Relaxed structures: Fm-3m TiN(100) on Im-3m Ta(100)

5 cells of TiN(100) on 4 of Ta(100), with [031] along [001]; the film is strained by −1.6% and −1.6% in the plane and +0.8% along its normal. The learned potential PET-MAD placed the film on the substrate, for up to three pairs of terminations. DFT then relaxed up to 6 Å on each side of the interface, with the rest of the substrate held and the rest of the film rigid, and the same atoms of each slab alone.

The interface (30 N, 28 Ta and 30 Ti atoms), relaxed in r2SCAN+rVV10:
88
Lattice="6.588 0 0 0 6.588 0 0 0 35.84" pbc="T T F"
Ta 3.288 3.293 6.585
Ta 6.582 3.293 6.585
Ta 3.288 6.587 6.585
Ta 6.582 6.587 6.585
Ta 1.643 1.644 8.025
Ta 4.937 1.644 8.025
Ta 1.643 4.938 8.025
Ta 4.937 4.938 8.025
Ta 3.292 3.292 9.692
Ta 6.586 3.292 9.692
Ta 3.292 6.586 9.692
Ta 6.586 6.586 9.692
Ta 1.647 1.647 11.37
Ta 4.941 1.647 11.37
Ta 1.647 4.941 11.37
Ta 4.941 4.941 11.37
Ta 0.014 0.028 12.998
Ta 3.281 3.269 12.997
Ta 6.562 3.309 12.997
Ta 3.321 6.575 12.997
Ta 1.648 1.65 14.58
Ta 1.648 4.944 14.637
Ta 4.941 4.943 14.58
Ta 4.942 1.65 14.803
Ta 0.323 0.268 16.386
Ta 2.974 3.035 16.385
Ta 6.325 3.62 16.386
Ta 3.558 6.271 16.385
N 0.318 0.94 18.481
Ti 4.942 1.654 18.481
N 2.978 2.367 18.481
N 5.656 3.617 18.481
N 4.228 6.278 18.481
Ti 2.253 0.35 18.668
Ti 1.043 2.957 18.668
Ti 3.639 4.342 18.668
N 1.648 4.948 18.684
Ti 6.245 5.552 18.668
N 4.942 1.654 20.641
N 2.305 0.343 20.721
Ti 0.312 0.985 20.659
Ti 2.984 2.323 20.659
N 0.991 2.965 20.721
Ti 5.611 3.612 20.659
N 3.631 4.291 20.721
Ti 1.648 4.948 20.729
N 6.253 5.605 20.721
Ti 4.273 6.284 20.659
Ti 2.308 0.339 22.821
N 0.329 0.995 22.82
Ti 4.942 1.654 22.814
N 2.967 2.313 22.82
Ti 0.989 2.968 22.821
N 5.601 3.629 22.82
Ti 3.628 4.288 22.821
Ti 6.257 5.607 22.821
N 4.283 6.267 22.82
N 1.648 4.948 22.858
N 2.308 0.337 24.935
N 4.944 1.654 24.935
N 0.991 2.972 24.935
N 3.626 4.29 24.935
N 6.261 5.607 24.935
Ti 0.331 0.996 24.969
Ti 2.966 2.314 24.969
Ti 5.601 3.631 24.969
Ti 1.648 4.949 24.969
Ti 4.283 6.267 24.969
Ti 2.304 0.335 27.055
N 0.33 0.994 27.077
Ti 4.939 1.653 27.055
N 2.965 2.312 27.077
Ti 0.987 2.97 27.055
N 5.6 3.629 27.077
Ti 3.622 4.288 27.055
N 1.647 4.947 27.077
Ti 6.257 5.605 27.055
N 4.282 6.264 27.077
Ti 0.33 0.993 29.073
Ti 2.965 2.311 29.073
Ti 5.601 3.629 29.073
Ti 1.648 4.946 29.073
Ti 4.283 6.264 29.073
N 2.308 0.337 29.274
N 4.943 1.654 29.274
N 0.99 2.972 29.274
N 3.625 4.29 29.274
N 6.26 5.607 29.274

The strained slab of Fm-3m TiN(100) alone (30 N and 30 Ti atoms), relaxed in r2SCAN+rVV10:
60
Lattice="6.588 0 0 0 6.588 0 0 0 24" pbc="T T F"
N 0.332 0.999 6.63
N 2.967 2.316 6.63
N 5.602 3.634 6.63
N 1.649 4.951 6.63
N 4.285 6.269 6.63
Ti 2.308 0.34 6.819
Ti 4.944 1.657 6.819
Ti 0.991 2.975 6.819
Ti 3.626 4.293 6.819
Ti 6.261 5.61 6.819
N 2.308 0.34 8.799
Ti 0.332 0.999 8.841
N 4.944 1.658 8.799
Ti 2.967 2.317 8.841
N 0.991 2.975 8.799
Ti 5.603 3.634 8.842
N 3.626 4.293 8.799
Ti 1.65 4.952 8.841
N 6.261 5.61 8.799
Ti 4.285 6.269 8.841
Ti 2.309 0.34 10.892
Ti 4.944 1.658 10.893
Ti 0.991 2.975 10.893
Ti 3.627 4.293 10.892
Ti 6.262 5.61 10.893
N 0.332 0.999 10.966
N 2.968 2.317 10.966
N 5.603 3.634 10.966
N 1.65 4.952 10.966
N 4.285 6.27 10.967
N 2.31 0.34 13.049
N 4.945 1.658 13.049
N 0.992 2.975 13.049
N 3.627 4.293 13.049
N 6.263 5.611 13.049
Ti 0.332 1 13.083
Ti 2.967 2.317 13.083
Ti 5.602 3.635 13.083
Ti 1.649 4.953 13.083
Ti 4.285 6.27 13.083
Ti 2.306 0.339 15.169
N 0.331 0.998 15.191
Ti 4.941 1.656 15.169
N 2.966 2.315 15.191
Ti 0.988 2.974 15.169
N 5.601 3.633 15.191
Ti 3.623 4.291 15.169
N 1.649 4.95 15.191
Ti 6.258 5.609 15.169
N 4.284 6.268 15.191
Ti 0.331 0.997 17.188
Ti 2.967 2.315 17.188
Ti 5.602 3.632 17.188
Ti 1.649 4.95 17.188
Ti 4.284 6.267 17.188
N 2.309 0.34 17.389
N 4.944 1.658 17.389
N 0.991 2.975 17.389
N 3.627 4.293 17.389
N 6.262 5.611 17.389
